Relaxed structures from a DFT study of Si on As's site at the Ga core of the 90° Shockley partial in GaAs (F-43m)

They can include metastable forms and reference structures, such as a clean host or a free molecule. Learned potentials proposed many of the starting structures, and made any amorphous part.

The defect in the dipole's cell (As287Ga288Si, charge +1), relaxed in r2SCAN:
576
Lattice="19.6274 -19.6999 0.0151 21.968 19.6999 -0.0305 0 0 16.0337" pbc="T T T"
Ga 18 -12.707 0.006
As 10.983 -10.262 0.019
As 17.968 -10.248 0.007
Ga 20.286 -9.432 0.006
As 20.322 -6.974 0.009
As 27.201 -6.99 0.002
Ga 22.639 -6.152 0.006
Ga 29.504 -6.198 0.022
Ga 8.608 -6.136 0.005
Ga 15.699 -6.142 0.004
As 8.504 -3.675 0.009
As 15.828 -3.683 -0.001
As 22.761 -3.693 0.006
As 29.56 -3.742 0.014
Ga 18.187 -2.869 0.007
Ga 25.08 -2.864 -0.003
As 3.501 -0.416 0.022
As 18.52 -0.423 0.005
Ga 7.929 0.477 0.042
As 35.448 2.826 -0.002
As 21.142 2.87 0.002
As 14.378 3.008 0.021
Ga 23.474 3.708 -0.003
Ga 16.661 3.761 0.018
As 30.603 6.102 0.028
As 16.72 6.194 0.016
As 23.585 6.162 0
Ga 12.154 7.005 -0.002
Ga 19.015 6.997 0.005
Ga 25.915 6.976 0.001
Ga 32.94 6.953 -0.003
As 12.139 9.428 -0.004
As 19.03 9.443 0.005
As 25.951 9.436 -0.005
Ga 14.438 10.216 0.033
Ga 21.328 10.268 -0.006
Ga 28.277 10.258 0.004
As 21.287 12.723 -0.013
As 28.252 12.723 -0.016
Ga 16.692 13.468 -0.009
Ga 23.592 13.543 -0.02
Ga 18.852 16.799 -0.027
Ga 30.587 3.618 0.083
As 14.407 12.652 0.072
Ga 31.871 -3.015 0.215
Ga 13.898 0.626 0.304
As 32.428 -0.625 0.722
Ga 11.678 0.615 1.403
As 34.723 -0.616 1.735
As 12.256 -3.589 1.877
Ga 24.321 0.425 1.937
Ga 39.285 0.433 1.949
As 10.987 2.939 1.938
As 21.98 19.275 1.949
As 16.988 -16.815 2
Ga 19.291 -15.983 2.003
As 19.172 -13.532 2.005
As 26.047 -13.493 1.988
Ga 14.472 -12.744 2.012
Ga 21.474 -12.711 2.004
As 14.467 -10.263 2.008
As 21.439 -10.258 2.005
As 28.307 -10.244 1.996
Ga 30.617 -9.497 2.01
Ga 9.82 -9.399 2.026
Ga 16.8 -9.432 2.014
Ga 23.739 -9.431 2.006
As 30.606 -7.073 2.013
As 16.839 -6.964 2.022
As 23.768 -6.98 2.008
As 9.832 -6.909 2.012
Ga 19.175 -6.152 2.016
Ga 26.072 -6.173 2.004
Ga 12.183 -6.073 1.953
As 5.033 -3.672 2.015
As 19.302 -3.691 2.023
As 26.163 -3.717 2.002
Ga 35.105 -3.034 2.005
Ga 21.64 -2.859 2.007
Ga 28.467 -2.932 2.015
Ga 7.36 -2.81 2.045
Ga 14.693 -2.819 1.991
As 28.785 -0.476 1.951
As 21.964 -0.411 1.99
Ga 4.659 0.426 2.034
Ga 17.508 0.414 2.044
As 4.24 2.872 1.987
As 17.727 2.871 2.019
As 24.636 2.871 1.991
Ga 34.157 3.572 2.004
Ga 20.03 3.702 2.012
Ga 27.009 3.669 1.998
Ga 6.482 3.772 1.973
Ga 13.229 3.837 1.994
As 27.089 6.137 1.999
As 34.103 6.07 1.991
As 20.134 6.156 2.009
As 13.281 6.251 2.017
Ga 29.438 6.941 2.038
Ga 8.701 7.031 1.963
Ga 15.587 6.995 2.021
Ga 22.442 6.989 2.005
As 15.587 9.428 2.032
As 22.477 9.447 2.001
As 29.464 9.428 2.01
Ga 17.878 10.246 2.01
Ga 24.793 10.271 1.998
As 17.836 12.692 2.006
As 24.767 12.732 1.989
Ga 20.122 13.525 1.992
Ga 27.088 13.563 1.991
As 20.009 15.979 1.976
Ga 22.29 16.815 1.968
Ga 32.892 -6.297 2.118
As 15.22 -0.405 2.08
As 31.709 2.77 2.136
As 32.853 -3.868 2.24
As 7.047 -0.343 2.155
Ga 31.031 0.397 2.453
As 11.783 -0.38 3.686
Ga 11.188 -2.772 3.926
As 38.081 -0.429 3.892
Ga 27.64 0.405 3.906
Ga 35.696 0.415 3.869
Ga 9.857 3.823 3.947
As 20.44 -16.824 4.005
Ga 22.726 -15.99 4.008
As 15.677 -13.541 4.01
As 22.617 -13.541 4.007
Ga 17.999 -12.715 4.008
Ga 24.903 -12.711 4.005
As 10.984 -10.269 4.023
As 17.971 -10.257 4.013
As 24.863 -10.268 4.009
Ga 27.156 -9.468 4.004
Ga 13.306 -9.394 4.007
Ga 20.288 -9.438 4.011
As 20.325 -6.981 4.015
As 27.157 -7.038 4.01
As 13.327 -6.906 3.993
Ga 29.466 -6.329 4.016
Ga 22.638 -6.154 4.011
Ga 15.681 -6.114 4.027
Ga 8.677 -6.016 4.02
As 29.458 -3.916 4.004
As 36.237 -3.766 4.027
As 22.756 -3.699 4.01
As 15.779 -3.646 4.044
As 8.7 -3.502 4.018
Ga 3.786 -2.887 4.004
Ga 18.161 -2.852 4.028
Ga 25.071 -2.877 4.004
As 3.444 -0.428 3.977
As 25.338 -0.424 3.98
Ga 1.127 0.422 3.969
Ga 20.871 0.42 4.032
As 28.147 2.826 4.026
As 14.298 2.871 3.974
As 21.158 2.871 4.012
As 35.42 2.856 3.989
As 7.581 3.003 3.983
Ga 16.592 3.689 4.014
Ga 23.49 3.703 4.001
Ga 37.757 3.701 3.969
As 16.688 6.142 4.021
As 9.851 6.248 3.952
As 23.599 6.163 4.003
Ga 32.942 6.939 4.004
Ga 12.143 7.03 4.015
Ga 18.989 6.964 4.011
Ga 25.929 6.986 4.001
As 19.015 9.415 4.009
As 12.132 9.453 4.016
As 25.972 9.456 3.998
Ga 14.443 10.201 4.043
Ga 21.313 10.25 4.005
Ga 28.304 10.295 4.006
As 21.274 12.706 3.996
As 28.309 12.78 3.993
Ga 16.691 13.484 4.018
Ga 23.577 13.528 3.99
As 23.456 15.984 3.976
Ga 18.852 16.818 3.971
As 18.522 -0.408 4.09
Ga 14.076 0.397 4.073
Ga 30.57 3.61 4.131
As 30.597 6.095 4.07
As 14.424 12.628 4.081
Ga 31.667 -3.041 4.244
Ga 8.081 0.613 4.249
As 31.151 -0.638 4.771
Ga 10.305 0.605 5.332
As 28.848 -0.623 5.765
As 34.781 -0.48 5.919
Ga 39.242 0.42 5.909
As 10.948 2.926 5.911
As 21.961 19.28 5.931
As 16.959 -16.825 6.007
Ga 19.269 -15.993 6.007
As 19.159 -13.539 6.015
As 26.043 -13.496 6.019
Ga 14.509 -12.701 6.016
Ga 21.464 -12.718 6.012
As 21.429 -10.264 6.018
As 14.485 -10.233 6.01
As 28.308 -10.249 6.006
Ga 30.611 -9.475 6.035
Ga 9.82 -9.403 6.025
Ga 16.815 -9.422 6.017
Ga 23.73 -9.441 6.013
As 16.852 -6.962 6.019
As 23.754 -6.993 6.018
As 30.604 -7.048 6.042
As 9.829 -6.913 6.022
Ga 19.184 -6.151 6.02
Ga 26.058 -6.204 6.019
Ga 12.172 -6.061 6.015
As 26.125 -3.758 6.017
As 4.997 -3.708 6
As 19.311 -3.695 6.022
As 12.225 -3.571 6.02
Ga 28.423 -3.026 5.99
Ga 21.647 -2.865 6.018
Ga 35.08 -2.943 6.015
Ga 7.307 -2.832 5.994
As 6.737 -0.413 6.02
As 21.974 -0.418 6.033
Ga 4.462 0.416 6.012
Ga 24.296 0.436 6.006
As 4.231 2.878 5.997
As 17.701 2.864 6.022
As 24.618 2.88 6.014
Ga 13.239 3.721 5.98
Ga 20.019 3.688 6.013
Ga 26.976 3.697 6.004
Ga 34.239 3.688 6.033
Ga 6.487 3.768 5.998
As 20.126 6.146 6.014
As 34.158 6.148 6.006
As 13.263 6.167 5.998
As 27.078 6.156 6.013
Ga 8.704 7.019 5.965
Ga 15.561 6.964 6.024
Ga 22.438 6.975 6.007
Ga 29.422 6.969 6.047
As 15.577 9.404 6.043
As 22.471 9.432 6.006
As 29.458 9.445 6.019
Ga 17.872 10.222 6.013
Ga 24.787 10.252 6.003
As 17.839 12.667 6.009
As 24.752 12.711 5.993
Ga 20.117 13.526 5.998
Ga 27.07 13.535 5.993
As 20.001 15.983 5.981
Ga 22.282 16.819 5.976
Ga 32.9 -6.287 6.094
Ga 14.635 -2.792 6.07
Ga 17.329 0.42 6.089
As 31.911 2.823 6.149
As 32.868 -3.854 6.173
As 14.937 -0.341 6.221
Ga 32.553 0.443 6.456
As 10.175 -0.396 7.638
Ga 10.805 -2.798 7.93
As 25.501 -0.423 7.945
Ga 27.895 0.418 7.9
Ga 35.932 0.39 7.876
Ga 9.867 3.801 7.904
As 20.427 -16.825 8.014
Ga 22.713 -15.987 8.004
As 15.68 -13.531 8.024
As 22.62 -13.534 8.016
Ga 17.999 -12.707 8.023
Ga 24.901 -12.677 8.009
As 10.983 -10.261 8.032
As 17.968 -10.248 8.026
As 24.879 -10.236 8.019
Ga 13.31 -9.411 8.018
Ga 20.286 -9.432 8.023
Ga 27.183 -9.44 8.014
As 20.322 -6.974 8.028
As 27.202 -6.993 8.024
As 13.347 -6.934 8.005
Ga 22.639 -6.152 8.025
Ga 29.504 -6.199 8.04
Ga 8.602 -6.132 8.028
Ga 15.696 -6.139 8.026
As 36.228 -3.794 8.002
As 8.492 -3.674 8.007
As 15.82 -3.681 8.032
As 22.761 -3.693 8.025
As 29.561 -3.743 8.032
Ga 3.798 -2.894 8.015
Ga 18.179 -2.87 8.031
Ga 25.08 -2.864 8.016
As 3.397 -0.438 8.022
As 38.229 -0.437 7.954
Ga 1.071 0.415 8.003
Ga 7.89 0.423 7.973
Ga 20.836 0.421 8.02
As 35.448 2.825 8.016
As 7.633 2.892 7.972
As 21.138 2.868 8.023
As 28.185 2.855 7.984
As 14.364 2.995 8.016
Ga 23.471 3.705 8.016
Ga 37.758 3.712 7.998
Ga 16.648 3.751 8.024
As 30.603 6.102 8.045
As 9.843 6.223 7.962
As 16.712 6.185 8.029
As 23.582 6.159 8.017
Ga 12.145 6.992 7.994
Ga 19.007 6.99 8.019
Ga 25.913 6.972 8.019
Ga 32.941 6.954 8.011
As 12.136 9.419 8.007
As 19.023 9.435 8.021
As 25.948 9.432 8.013
Ga 14.434 10.211 8.046
Ga 21.321 10.259 8.01
Ga 28.275 10.255 8.024
As 21.277 12.713 8.003
As 28.247 12.717 8.006
Ga 16.69 13.465 8.007
Ga 23.58 13.531 7.999
As 23.461 15.987 7.981
Ga 18.85 16.798 7.99
As 18.506 -0.423 8.05
Ga 30.588 3.618 8.1
As 14.405 12.648 8.087
Ga 31.872 -3.015 8.232
Ga 13.892 0.613 8.3
As 32.431 -0.626 8.739
Ga 11.619 0.654 9.28
As 34.725 -0.618 9.752
As 12.213 -3.538 9.913
As 10.996 2.964 9.878
Ga 6.487 3.76 9.938
As 16.983 -16.817 10.021
Ga 19.285 -15.982 10.022
As 19.169 -13.532 10.024
As 26.046 -13.504 10.002
Ga 14.47 -12.743 10.029
Ga 21.471 -12.709 10.019
As 14.465 -10.261 10.026
As 21.438 -10.257 10.023
As 28.31 -10.266 10.016
Ga 30.617 -9.505 10.022
Ga 9.82 -9.394 10.036
Ga 16.798 -9.432 10.032
Ga 23.738 -9.431 10.024
As 30.605 -7.08 10.029
As 16.837 -6.964 10.042
As 23.768 -6.98 10.026
As 9.822 -6.914 10.034
Ga 19.173 -6.153 10.034
Ga 26.073 -6.174 10.023
Ga 12.156 -6.037 9.971
As 5.011 -3.695 10.018
As 19.301 -3.693 10.043
As 26.165 -3.718 10.02
Ga 35.106 -3.036 10.022
Ga 21.638 -2.86 10.026
Ga 28.468 -2.932 10.032
Ga 14.65 -2.825 10.014
As 28.788 -0.476 9.967
As 6.878 -0.445 9.999
As 21.964 -0.412 10.013
Ga 4.522 0.428 10.004
Ga 24.321 0.425 9.956
Ga 39.273 0.43 9.98
As 4.232 2.881 9.996
As 17.709 2.868 10.034
As 24.635 2.87 10.009
Ga 34.157 3.574 10.021
Ga 20.018 3.696 10.03
Ga 27.009 3.669 10.016
Ga 13.24 3.847 9.987
As 27.089 6.136 10.017
As 34.102 6.072 10.008
As 20.126 6.15 10.025
As 13.278 6.257 10.021
Ga 8.709 7.002 9.971
Ga 15.586 6.995 10.033
Ga 22.436 6.982 10.022
As 15.585 9.427 10.046
As 22.469 9.438 10.017
As 29.464 9.427 10.028
Ga 17.876 10.244 10.027
Ga 24.784 10.26 10.016
As 17.833 12.69 10.023
As 24.754 12.718 10.006
Ga 20.119 13.522 10.01
Ga 27.074 13.544 10.018
As 20.005 15.976 9.995
Ga 22.287 16.811 9.988
As 21.961 19.27 9.988
Ga 32.891 -6.301 10.134
Ga 7.362 -2.913 10.107
As 15.147 -0.405 10.123
Ga 17.458 0.415 10.082
Ga 29.437 6.943 10.055
As 31.709 2.771 10.153
As 32.853 -3.871 10.257
Ga 31.033 0.397 10.469
As 11.558 -0.347 11.694
As 38.076 -0.431 11.922
Ga 27.643 0.405 11.921
Ga 35.692 0.415 11.891
Ga 9.931 3.761 11.913
As 20.442 -16.824 12.023
Ga 22.726 -15.982 12.021
As 15.676 -13.542 12.027
As 22.616 -13.537 12.024
Ga 17.997 -12.716 12.026
Ga 24.904 -12.715 12.018
As 10.98 -10.266 12.038
As 17.97 -10.258 12.03
As 24.866 -10.272 12.025
Ga 27.162 -9.477 12.019
Ga 13.299 -9.387 12.02
Ga 20.287 -9.439 12.028
As 20.326 -6.983 12.031
As 27.159 -7.045 12.027
As 13.316 -6.897 12.002
Ga 29.467 -6.333 12.032
Ga 22.638 -6.154 12.028
Ga 15.672 -6.113 12.044
Ga 8.673 -5.962 12.032
As 29.458 -3.919 12.02
As 36.236 -3.769 12.046
As 22.758 -3.7 12.026
Si 8.68 -3.531 12.02
Ga 3.799 -2.905 12.024
Ga 18.151 -2.854 12.044
Ga 25.072 -2.876 12.019
Ga 11.023 -2.79 11.955
As 3.445 -0.438 12.013
As 25.344 -0.424 11.995
Ga 1.125 0.421 12.002
Ga 20.86 0.419 12.048
Ga 7.506 0.641 12.023
As 28.149 2.827 12.042
As 14.276 2.889 11.989
As 21.151 2.869 12.028
As 35.418 2.857 12.008
As 7.608 3.028 11.992
Ga 16.589 3.69 12.032
Ga 23.485 3.7 12.017
Ga 37.755 3.701 11.988
As 16.684 6.144 12.036
As 9.851 6.2 11.973
As 23.594 6.16 12.019
Ga 32.941 6.944 12.021
Ga 12.14 7.018 12.024
Ga 18.987 6.964 12.028
Ga 25.925 6.982 12.018
As 12.127 9.443 12.031
As 19.014 9.415 12.026
As 25.967 9.448 12.015
Ga 21.313 10.249 12.022
Ga 28.296 10.295 12.022
As 21.273 12.705 12.014
As 28.316 12.768 12.007
Ga 16.689 13.481 12.035
Ga 23.576 13.526 12.007
As 23.46 15.983 11.994
Ga 18.852 16.816 11.992
As 15.768 -3.644 12.058
As 18.504 -0.409 12.108
Ga 13.963 0.428 12.088
Ga 30.57 3.612 12.147
As 30.597 6.096 12.087
Ga 14.44 10.195 12.058
As 14.421 12.623 12.097
Ga 31.667 -3.043 12.261
As 31.151 -0.639 12.787
As 28.848 -0.623 13.78
Ga 10.893 0.645 13.77
Ga 7.376 -2.902 13.941
As 34.775 -0.481 13.938
Ga 39.249 0.421 13.935
As 16.963 -16.824 14.025
Ga 19.274 -15.993 14.026
As 19.16 -13.539 14.033
As 26.051 -13.495 14.032
Ga 14.507 -12.701 14.031
Ga 21.465 -12.718 14.033
As 21.43 -10.265 14.034
As 28.314 -10.261 14.021
As 14.483 -10.234 14.02
Ga 9.82 -9.401 14.046
Ga 16.813 -9.423 14.032
Ga 23.73 -9.442 14.028
As 16.851 -6.964 14.03
As 23.754 -6.994 14.033
As 9.821 -6.921 14.027
Ga 19.184 -6.153 14.034
Ga 26.058 -6.203 14.031
Ga 12.159 -6.064 14.027
As 26.125 -3.758 14.032
As 5.024 -3.693 14.028
As 19.313 -3.698 14.032
As 12.222 -3.57 14
Ga 28.423 -3.027 14.005
Ga 21.648 -2.866 14.031
Ga 35.079 -2.943 14.032
As 21.979 -0.419 14.04
Ga 4.526 0.431 14.014
Ga 24.3 0.437 14.018
As 4.243 2.886 14.009
As 17.694 2.866 14.041
As 24.619 2.88 14.029
As 10.983 3.03 13.985
Ga 20.016 3.69 14.029
Ga 26.976 3.697 14.019
Ga 6.496 3.772 14.045
Ga 13.307 3.779 14.02
As 20.126 6.148 14.031
As 13.275 6.208 14.023
As 27.078 6.156 14.03
As 34.155 6.151 14.024
Ga 8.716 7.004 13.988
Ga 15.58 6.981 14.044
Ga 22.439 6.977 14.023
As 22.473 9.435 14.023
As 29.458 9.444 14.034
Ga 17.879 10.229 14.031
Ga 24.789 10.257 14.018
As 17.843 12.672 14.027
As 24.759 12.718 14.01
Ga 20.122 13.53 14.016
Ga 27.079 13.544 13.996
As 20.009 15.988 14
Ga 22.293 16.82 13.997
As 21.976 19.281 13.966
Ga 30.613 -9.478 14.052
As 30.604 -7.051 14.059
Ga 32.9 -6.289 14.112
Ga 14.621 -2.791 14.083
As 6.872 -0.431 14.069
Ga 17.301 0.424 14.098
Ga 34.236 3.69 14.05
Ga 29.421 6.97 14.063
As 15.583 9.417 14.061
As 32.866 -3.856 14.19
As 14.887 -0.329 14.221
As 31.909 2.824 14.166
Ga 32.55 0.443 14.473
As 10.208 -0.447 15.813
Ga 10.844 -2.876 15.944
Ga 27.895 0.417 15.917
Ga 35.93 0.392 15.892
As 20.44 -16.825 16.028
Ga 22.726 -15.991 16.035
As 15.68 -13.53 16.039
As 22.625 -13.537 16.033
Ga 24.904 -12.676 16.032
As 24.88 -10.235 16.031
Ga 13.312 -9.419 16.031
Ga 27.183 -9.436 16.025
As 13.353 -6.946 16.008
As 36.229 -3.792 16.019
Ga 3.824 -2.88 16.029
As 25.501 -0.423 15.959
As 38.226 -0.437 15.97
Ga 1.136 0.419 16.016
Ga 20.846 0.422 16.022
As 7.644 2.926 16.021
As 28.185 2.855 16
Ga 37.759 3.713 16.013
Ga 9.884 3.82 16.023
As 9.852 6.239 15.998
As 23.482 16.001 16.002
